Relaxed point defects in ErMoN2 (Pnma)

Each is one defect in a periodic cell, named by the atoms that it adds and removes. Nearby atoms may have rearranged, and its site needn't be the most stable one. Unless it was free, the lattice is the bulk crystal's, which may come from another functional.

One N vacancy (Er24Mo24N47), relaxed in r2SCAN:
95
Lattice="-5.6537 -9.4662 0 0 -18.9324 0 11.3073 9.4662 10.4864" pbc="T T T"
N -1.35 -18.144 0.068
N -1.346 -14.984 0.059
N -1.344 -11.825 0.06
N -1.352 -8.677 0.059
N -1.344 -5.53 0.06
N -1.346 -2.37 0.059
Mo -2.463 -22.884 0.97
Mo -2.47 -19.724 0.967
Mo -2.47 -16.563 0.967
Mo -2.463 -13.403 0.97
Mo -2.462 -10.259 0.968
Mo -2.462 -7.096 0.968
Er 0.431 -14.973 1.527
Er 0.437 -11.827 1.541
Er 0.441 -8.677 1.537
Er 0.437 -5.527 1.541
Er 0.431 -2.381 1.527
Er 0.44 -18.144 1.56
N -0.943 -19.721 2.612
N -0.943 -16.566 2.612
N -0.939 -13.405 2.61
N 1.888 -13.407 2.63
N 1.888 -10.252 2.631
N -0.94 -10.247 2.608
N -0.94 -7.108 2.608
N 1.888 -7.102 2.631
N -0.939 -3.95 2.61
N 1.888 -3.948 2.63
N 1.884 -16.58 2.687
N 1.884 -0.775 2.687
Er 3.269 -14.985 3.705
Er 3.265 -11.833 3.703
Er 3.279 -8.677 3.709
Er 3.265 -5.522 3.703
Er 3.269 -2.369 3.705
Er 3.325 0.789 3.686
Mo 0.371 -19.807 4.23
Mo 0.371 -16.48 4.23
Mo 0.365 -13.395 4.272
Mo 0.368 -10.249 4.278
Mo 0.368 -7.106 4.278
Mo 0.365 -3.96 4.272
N 1.48 -14.976 5.169
N 1.484 -11.824 5.181
N 1.492 -8.677 5.186
N 1.484 -5.531 5.181
N 1.48 -2.379 5.169
N 4.148 -16.588 5.302
N 4.165 -13.413 5.305
N 4.193 -10.248 5.303
N 4.193 -7.106 5.303
N 4.165 -3.942 5.305
N 4.148 -0.767 5.302
Mo 5.282 -14.993 6.213
Mo 5.293 -11.842 6.206
Mo 5.325 -8.677 6.19
Mo 5.293 -5.513 6.206
Mo 5.282 -2.362 6.213
Mo 5.29 0.789 6.214
Er 2.416 -19.761 6.824
Er 2.416 -16.526 6.824
Er 2.383 -13.395 6.785
Er 2.395 -10.252 6.784
Er 2.395 -7.102 6.784
Er 2.383 -3.96 6.785
N 3.784 -8.677 7.839
N 6.613 -8.677 7.777
N 3.763 -18.144 7.855
N 3.756 -14.984 7.851
N 6.583 -14.994 7.873
N 3.759 -11.83 7.861
N 6.591 -11.838 7.874
N 3.759 -5.525 7.861
N 6.591 -5.517 7.874
N 3.756 -2.37 7.851
N 6.583 -2.36 7.873
N 6.59 0.789 7.876
Er 5.208 -13.408 8.943
Er 5.207 -10.259 8.937
Er 5.207 -7.095 8.937
Er 5.208 -3.947 8.943
Er 5.215 -16.565 8.953
Er 5.215 -0.79 8.953
Mo 8.107 -11.838 9.526
Mo 8.117 -8.677 9.515
Mo 8.107 -5.516 9.526
Mo 8.107 -2.362 9.521
Mo 8.105 0.789 9.524
Mo 8.107 3.94 9.521
N 6.986 -16.568 10.445
N 6.988 -13.412 10.426
N 6.99 -10.253 10.415
N 6.99 -7.102 10.415
N 6.988 -3.942 10.426
N 6.986 -0.787 10.445
